Relaxed structures: Im-3m Fe(111) on R-3m Sr2NI(0001)

2 cells of Fe(111) on 2 of Sr2NI(0001), with [10-1] along [11-20]; the film is strained by −0.9% and −0.9% in the plane and +0.9% along its normal. The learned potential PET-MAD placed the film on the substrate, for up to three pairs of terminations. DFT then relaxed up to 6 Å on each side of the interface, with the rest of the substrate held and the rest of the film rigid, and the same atoms of each slab alone.

The interface (28 Fe, 6 I, 6 N and 12 Sr atoms), relaxed in r2SCAN+rVV10:
52
Lattice="-2.0014 3.4665 0 -6.0041 -3.4665 0 0 0 50.4" pbc="T T F"
I -2.035 1.138 7.493
Sr -3.959 0.024 9.923
Sr -0.059 -0.034 9.852
N -2.022 -1.164 11.236
N -5.987 -1.145 11.192
Sr -6.017 1.146 12.507
Sr -1.988 1.163 12.533
I -4.003 0 15.046
I 0 0 15.046
Sr -6.004 -1.155 17.588
Sr -2.001 -1.155 17.588
N -4.003 -2.311 18.902
N -2.001 1.156 18.902
Sr -4.003 0 20.217
Sr 0 0 20.217
I -6.004 -1.155 22.758
I -2.001 -1.155 22.758
Sr -5.981 1.163 25.281
Sr -1.975 1.165 25.305
N -7.965 0.016 26.602
N -3.978 0.008 26.597
Sr -5.949 -1.131 27.904
Sr -3.984 2.315 27.928
I -1.854 1.233 30.288
Fe -5.419 -0.824 32.166
Fe -3.432 2.634 32.206
Fe -5.436 1.478 32.95
Fe -1.421 1.484 32.968
Fe -7.408 0.339 33.671
Fe -3.445 0.316 33.678
Fe -5.426 -0.828 34.566
Fe -3.418 2.643 34.566
Fe -5.417 1.489 35.388
Fe -1.417 1.487 35.391
Fe -7.421 0.332 36.223
Fe -3.417 0.333 36.226
Fe -5.413 -0.82 37.048
Fe -3.413 2.645 37.05
Fe -5.415 1.49 37.851
Fe -1.412 1.49 37.851
Fe -7.416 0.335 38.683
Fe -3.413 0.335 38.683
Fe -5.415 -0.821 39.515
Fe -3.413 2.646 39.515
Fe -5.415 1.49 40.347
Fe -1.412 1.49 40.347
Fe -7.416 0.335 41.179
Fe -3.413 0.335 41.179
Fe -5.415 -0.821 42.011
Fe -3.413 2.646 42.011
Fe -5.415 1.49 42.843
Fe -1.412 1.49 42.843

The slab of R-3m Sr2NI(0001) alone (6 I, 6 N and 12 Sr atoms), relaxed in r2SCAN+rVV10:
24
Lattice="-2.0014 3.4665 0 -6.0041 -3.4665 0 0 0 35.84" pbc="T T F"
I -2.035 1.138 6.512
Sr -3.959 0.024 8.942
Sr -0.059 -0.034 8.871
N -5.987 -1.145 10.211
N -2.022 -1.164 10.254
Sr -6.017 1.146 11.525
Sr -1.988 1.163 11.551
I -4.003 0 14.065
I 0 0 14.065
Sr -6.004 -1.155 16.606
Sr -2.001 -1.155 16.606
N -4.003 -2.311 17.921
N -2.001 1.156 17.921
Sr -4.003 0 19.235
Sr 0 0 19.235
I -6.004 -1.155 21.777
I -2.001 -1.155 21.777
Sr -2.018 1.149 24.289
Sr -5.992 1.162 24.317
N -5.994 -3.459 25.59
N -4.032 -0.013 25.633
Sr -6.048 -1.186 26.901
Sr -1.945 -1.122 26.97
I -1.968 1.175 29.328

The strained slab of Im-3m Fe(111) alone (28 Fe atoms), relaxed in r2SCAN+rVV10:
28
Lattice="-2.0014 3.4665 0 -6.0041 -3.4665 0 0 0 24" pbc="T T F"
Fe -5.375 -0.798 6.763
Fe -3.374 2.669 6.763
Fe -5.385 1.508 7.546
Fe -1.382 1.508 7.546
Fe -7.389 0.351 8.21
Fe -3.386 0.351 8.21
Fe -5.394 -0.808 9.143
Fe -3.392 2.658 9.143
Fe -5.397 1.501 9.966
Fe -1.394 1.501 9.966
Fe -7.399 0.345 10.781
Fe -3.396 0.345 10.781
Fe -5.397 -0.81 11.617
Fe -3.396 2.656 11.617
Fe -5.398 1.5 12.416
Fe -1.395 1.5 12.416
Fe -7.399 0.345 13.248
Fe -3.396 0.345 13.248
Fe -5.398 -0.811 14.08
Fe -3.396 2.656 14.08
Fe -5.398 1.5 14.912
Fe -1.395 1.5 14.912
Fe -7.399 0.345 15.744
Fe -3.396 0.345 15.744
Fe -5.398 -0.811 16.576
Fe -3.396 2.656 16.576
Fe -5.398 1.5 17.408
Fe -1.395 1.5 17.408
